Relaxed structures: NbTe2

Sheets with different numbers of (0001) layers were taken from layered NbTe2, stacked as in the bulk. Each sheet stands free in vacuum, and its atoms and in-plane lattice relaxed.

NbTe2 (P63/mmc), relaxed in LDA (GPAW):
{"group": "P6_3/mmc", "cell": {"a": 3.613, "c": 12.939}, "sites": [["Nb", "2b", 0, 0, 0.25], ["Te", "4f", "1/3", "2/3", 0.111]]}

NbTe2 (P63/mmc), relaxed in BEEF-vdW (VASP):
{"group": "P6_3/mmc", "cell": {"a": 3.712, "c": 14.002}, "sites": [["Nb", "2b", 0, 0, 0.25], ["Te", "4f", "1/3", "2/3", 0.1188]]}

NbTe2 (P63/mmc), relaxed in rev-vdW-DF2 (CP2K):
{"group": "P6_3/mmc", "cell": {"a": 3.727, "c": 13.717}, "sites": [["Nb", "2b", 0, 0, 0.25], ["Te", "4f", "1/3", "2/3", 0.1163]]}

A sheet of NbTe2 (P63/mmc), 1 layer, relaxed in r2SCAN+D3(BJ) (our DFT code):
3
Lattice="3.6912 0 0 -1.8456 3.1967 0 0 0 16.6805" pbc="T T F"
Te 0 2.131 6.517
Nb 0 0 8.34
Te 0 2.131 10.163

A sheet of NbTe2 (P63/mmc), 1 layer, relaxed in rVV10 (our DFT code):
3
Lattice="3.7292 0 0 -1.8646 3.2296 0 0 0 16.6805" pbc="T T F"
Te 0 2.153 6.483
Nb 0 0 8.34
Te 0 2.153 10.198

A sheet of NbTe2 (P63/mmc), 1 layer, relaxed in LDA (GPAW):
3
Lattice="3.5649 0 0 -1.7825 3.0873 0 0 0 16.6805" pbc="T T F"
Te 0 2.058 6.499
Nb 0 0 8.34
Te 0 2.058 10.181

A sheet of NbTe2 (P63/mmc), 1 layer, relaxed in BEEF-vdW (VASP):
3
Lattice="3.702 0 0 -1.851 3.206 0 0 0 16.6805" pbc="T T F"
Te 0 2.137 6.491
Nb 0 0 8.34
Te 0 2.137 10.19

A sheet of NbTe2 (P63/mmc), 1 layer, relaxed in rev-vdW-DF2 (CP2K):
3
Lattice="3.7131 0 0 -1.8566 3.2156 0 0 0 16.6805" pbc="T T F"
Te 0 2.144 6.491
Nb 0 0 8.34
Te 0 2.144 10.189

A sheet of NbTe2 (P63/mmc), 2 layers, relaxed in r2SCAN+D3(BJ) (our DFT code):
6
Lattice="3.6876 0 0 -1.8438 3.1936 0 0 0 23.5174" pbc="T T F"
Te 0 2.129 6.53
Nb 0 0 8.369
Te 0 2.129 10.17
Te 1.844 1.065 13.348
Nb 0 0 15.148
Te 1.844 1.065 16.987

A sheet of NbTe2 (P63/mmc), 2 layers, relaxed in rVV10 (our DFT code):
6
Lattice="3.7316 0 0 -1.8658 3.2316 0 0 0 23.5174" pbc="T T F"
Te 0 2.154 6.455
Nb 0 0 8.329
Te 0 2.154 10.163
Te 1.866 1.077 13.354
Nb 0 0 15.189
Te 1.866 1.077 17.063

A sheet of NbTe2 (P63/mmc), 2 layers, relaxed in LDA (GPAW):
6
Lattice="3.576 0 0 -1.788 3.0969 0 0 0 23.5174" pbc="T T F"
Te 0 2.065 6.662
Nb 0 0 8.52
Te 0 2.065 10.321
Te 1.788 1.032 13.197
Nb 0 0 14.998
Te 1.788 1.032 16.855

A sheet of NbTe2 (P63/mmc), 2 layers, relaxed in BEEF-vdW (VASP):
6
Lattice="3.701 0 0 -1.8505 3.2052 0 0 0 23.5174" pbc="T T F"
Te 0 2.137 6.367
Nb 0 0 8.231
Te 0 2.137 10.064
Te 1.851 1.068 13.454
Nb 0 0 15.286
Te 1.851 1.068 17.151

A sheet of NbTe2 (P63/mmc), 2 layers, relaxed in rev-vdW-DF2 (CP2K):
6
Lattice="3.7152 0 0 -1.8576 3.2175 0 0 0 23.5174" pbc="T T F"
Te 0 2.145 6.456
Nb 0 0 8.319
Te 0 2.145 10.147
Te 1.858 1.072 13.37
Nb 0 0 15.198
Te 1.858 1.072 17.061

A sheet of NbTe2 (P63/mmc), 3 layers, relaxed in r2SCAN+D3(BJ) (our DFT code):
9
Lattice="3.6866 0 0 -1.8433 3.1927 0 0 0 30.3542" pbc="T T F"
Te 0 2.128 6.549
Nb 0 0 8.392
Te 0 2.128 10.191
Te 1.843 1.064 13.365
Nb 0 0 15.177
Te 1.843 1.064 16.989
Te 0 2.128 20.163
Nb 0 0 21.962
Te 0 2.128 23.805

A sheet of NbTe2 (P63/mmc), 3 layers, relaxed in rVV10 (our DFT code):
9
Lattice="3.7331 0 0 -1.8665 3.2329 0 0 0 30.3542" pbc="T T F"
Te 0 2.155 6.433
Nb 0 0 8.311
Te 0 2.155 10.143
Te 1.867 1.078 13.33
Nb 0 0 15.177
Te 1.867 1.078 17.024
Te 0 2.155 20.211
Nb 0 0 22.043
Te 0 2.155 23.922

A sheet of NbTe2 (P63/mmc), 3 layers, relaxed in LDA (GPAW):
9
Lattice="3.5868 0 0 -1.7934 3.1062 0 0 0 30.3542" pbc="T T F"
Te 0 2.071 6.834
Nb 0 0 8.69
Te 0 2.071 10.484
Te 1.793 1.035 13.367
Nb 0 0 15.177
Te 1.793 1.035 16.987
Te 0 2.071 19.87
Nb 0 0 21.665
Te 0 2.071 23.52

A sheet of NbTe2 (P63/mmc), 3 layers, relaxed in BEEF-vdW (VASP):
9
Lattice="3.7009 0 0 -1.8505 3.2051 0 0 0 30.3542" pbc="T T F"
Te 0 2.137 6.251
Nb 0 0 8.121
Te 0 2.137 9.951
Te 1.85 1.068 13.333
Nb 0 0 15.177
Te 1.85 1.068 17.021
Te 0 2.137 20.403
Nb 0 0 22.234
Te 0 2.137 24.103

A sheet of NbTe2 (P63/mmc), 3 layers, relaxed in rev-vdW-DF2 (CP2K):
9
Lattice="3.7162 0 0 -1.8581 3.2183 0 0 0 30.3542" pbc="T T F"
Te 0 2.146 6.419
Nb 0 0 8.286
Te 0 2.146 10.113
Te 1.858 1.073 13.337
Nb 0 0 15.177
Te 1.858 1.073 17.017
Te 0 2.146 20.241
Nb 0 0 22.068
Te 0 2.146 23.935
